Relaxed surfaces of Mn3Nb7O14 (Cmcm)

Miller indices refer to the conventional cell with roughly a = 20.6 Å, b = 5.1 Å, c = 10.8 Å. A slab's termination, or an adsorbate's site, needn't be the most stable one. Unless it was free, the lattice is the bulk crystal's, which may come from another functional.

A (001) slab (12 Mn, 28 Nb and 56 O atoms), relaxed in r2SCAN:
96
Lattice="10.1088 0 0 2.5303 10.2901 0 0 0 25.7747" pbc="T T F"
Mn 9.987 2.914 7.702
Mn 2.422 7.354 7.655
Mn 7.461 10.285 7.739
O 9.187 1.477 8.846
O 1.56 2.931 8.816
O 9.193 4.359 8.818
O 1.613 5.935 8.847
O 4.072 7.347 8.828
O 9.157 10.279 8.826
O 4.122 1.427 8.859
O 6.674 2.916 8.924
O 4.111 4.38 8.904
O 6.652 5.895 8.891
O 9.202 7.352 8.928
O 11.724 8.772 8.864
O 6.649 8.854 8.857
O 4.151 10.283 8.959
Nb 0.772 1.449 10.141
Nb 5.843 1.488 10.134
Nb 3.265 2.932 10.107
Nb 5.822 4.43 10.072
Nb 10.883 4.439 10.116
Nb 3.312 5.816 10.125
Nb 8.338 5.863 10.072
Nb 5.802 7.34 10.101
Nb 3.313 8.842 10.143
Nb 8.358 8.786 10.135
Nb 10.863 10.278 10.118
Nb 8.305 2.921 10.177
Nb 10.816 7.354 10.189
Nb 5.794 10.287 10.221
O 1.551 2.956 11.385
O 6.592 2.962 11.41
O 4.15 4.358 11.38
O 9.206 4.392 11.384
O 1.634 5.901 11.403
O 6.667 5.898 11.367
O 4.082 7.325 11.384
O 9.11 7.309 11.415
O 4.077 10.287 11.45
O 9.159 10.283 11.387
O 4.189 1.489 11.474
O 9.224 1.452 11.46
O 6.715 8.787 11.473
O 11.759 8.819 11.468
Mn 10.058 0.014 12.896
Mn 5.025 3.205 12.881
Mn 10.149 3.269 12.894
Mn 7.544 7.02 12.882
Mn 2.559 7.084 12.894
Mn 7.635 10.275 12.88
O 3.507 0.003 14.326
O 0.869 1.503 14.303
O 5.933 1.471 14.309
O 3.395 8.801 14.302
O 8.469 8.838 14.316
O 8.534 0.007 14.389
O 3.504 2.965 14.393
O 8.583 2.981 14.361
O 5.949 4.388 14.373
O 11.026 4.391 14.409
O 3.434 5.932 14.396
O 8.487 5.898 14.391
O 6.034 7.333 14.391
O 11.1 7.328 14.365
Nb 1.79 0.002 15.555
Nb 4.271 1.447 15.634
Nb 9.335 1.503 15.641
Nb 6.878 2.936 15.587
Nb 9.388 7.369 15.599
Nb 6.812 8.84 15.635
Nb 11.85 8.802 15.641
Nb 6.83 0.012 15.658
Nb 1.783 2.95 15.675
Nb 9.355 4.426 15.704
Nb 4.271 4.475 15.651
Nb 6.81 5.85 15.66
Nb 1.762 5.86 15.703
Nb 4.319 7.358 15.669
O 3.434 0.006 16.817
O 8.492 2.938 16.848
O 8.535 0.011 16.95
O 0.935 1.436 16.919
O 5.968 1.52 16.911
O 3.515 2.943 16.947
O 5.97 4.353 16.928
O 11.041 4.395 16.885
O 3.473 5.91 16.871
O 11.019 7.374 16.852
O 8.506 8.813 16.93
O 3.462 8.863 16.917
O 8.5 5.93 16.958
O 6.023 7.358 16.96
Mn 0.123 0.005 18.037
Mn 5.162 2.936 18.127
Mn 7.706 7.375 18.073

A (001) slab (12 Mn, 28 Nb and 56 O atoms), relaxed in r2SCAN with the first 48 atoms held:
96
Lattice="10.1088 0 0 2.5303 10.2901 0 0 0 24.3457" pbc="T T F"
O 3.478 0.004 9.975
O 8.533 0.004 9.975
O 0.872 1.476 10.03
O 5.926 1.476 10.03
O 3.493 2.958 9.976
O 8.548 2.958 9.976
O 5.95 4.371 9.974
O 11.005 4.371 9.974
O 3.423 5.928 9.974
O 8.477 5.928 9.974
O 6.019 7.342 9.977
O 11.073 7.342 9.977
O 3.4 8.826 10.031
O 8.455 8.826 10.031
Mn 0 0 11.458
Mn 5.054 0 11.458
Mn 5.059 3.194 11.457
Mn 10.113 3.194 11.457
Mn 2.526 7.096 11.46
Mn 7.581 7.096 11.46
O 4.185 1.464 12.886
O 9.239 1.464 12.886
O 1.566 2.948 12.939
O 6.62 2.948 12.939
O 4.162 4.362 12.943
O 9.216 4.362 12.943
O 1.635 5.919 12.943
O 6.689 5.919 12.943
O 4.091 7.332 12.941
O 9.146 7.332 12.941
O 6.713 8.814 12.887
O 11.767 8.814 12.887
O 4.106 10.286 12.942
O 9.161 10.286 12.942
Nb 0.786 1.469 14.206
Nb 5.841 1.469 14.206
Nb 3.268 2.921 14.206
Nb 8.323 2.921 14.206
Nb 5.849 4.444 14.206
Nb 10.903 4.444 14.206
Nb 3.321 5.834 14.206
Nb 8.376 5.834 14.206
Nb 5.793 7.36 14.206
Nb 10.847 7.36 14.206
Nb 3.316 8.816 14.206
Nb 8.37 8.816 14.206
Nb 5.816 10.285 14.206
Nb 10.87 10.285 14.206
O 3.453 0.003 7.532
O 8.508 0.003 7.532
O 3.471 2.945 7.529
O 8.525 2.945 7.529
O 5.957 4.369 7.533
O 11.011 4.369 7.533
O 3.436 5.941 7.534
O 8.49 5.941 7.534
O 6 7.355 7.529
O 11.054 7.355 7.529
O 0.923 1.467 7.558
O 5.978 1.467 7.558
O 3.455 8.828 7.56
O 8.509 8.828 7.56
Nb 1.775 0.007 8.731
Nb 6.829 0.007 8.731
Nb 4.262 1.478 8.662
Nb 9.317 1.478 8.662
Nb 1.798 2.938 8.712
Nb 6.852 2.938 8.712
Nb 4.252 4.468 8.675
Nb 9.307 4.468 8.675
Nb 1.733 5.826 8.673
Nb 6.787 5.826 8.673
Nb 4.331 7.367 8.714
Nb 9.385 7.367 8.714
Nb 6.792 8.823 8.662
Nb 11.847 8.823 8.662
O 4.173 1.453 15.525
O 9.228 1.453 15.525
O 1.57 2.95 15.49
O 6.624 2.95 15.49
O 4.177 4.339 15.502
O 9.231 4.339 15.502
O 1.65 5.943 15.502
O 6.705 5.943 15.502
O 4.096 7.332 15.489
O 9.151 7.332 15.489
O 6.702 8.827 15.524
O 11.757 8.827 15.524
O 4.105 10.286 15.489
O 9.159 10.286 15.489
Mn 5.014 2.946 16.877
Mn 10.068 2.946 16.877
Mn 2.489 7.339 16.875
Mn 7.544 7.339 16.875
Mn 2.563 10.288 16.984
Mn 7.617 10.288 16.984
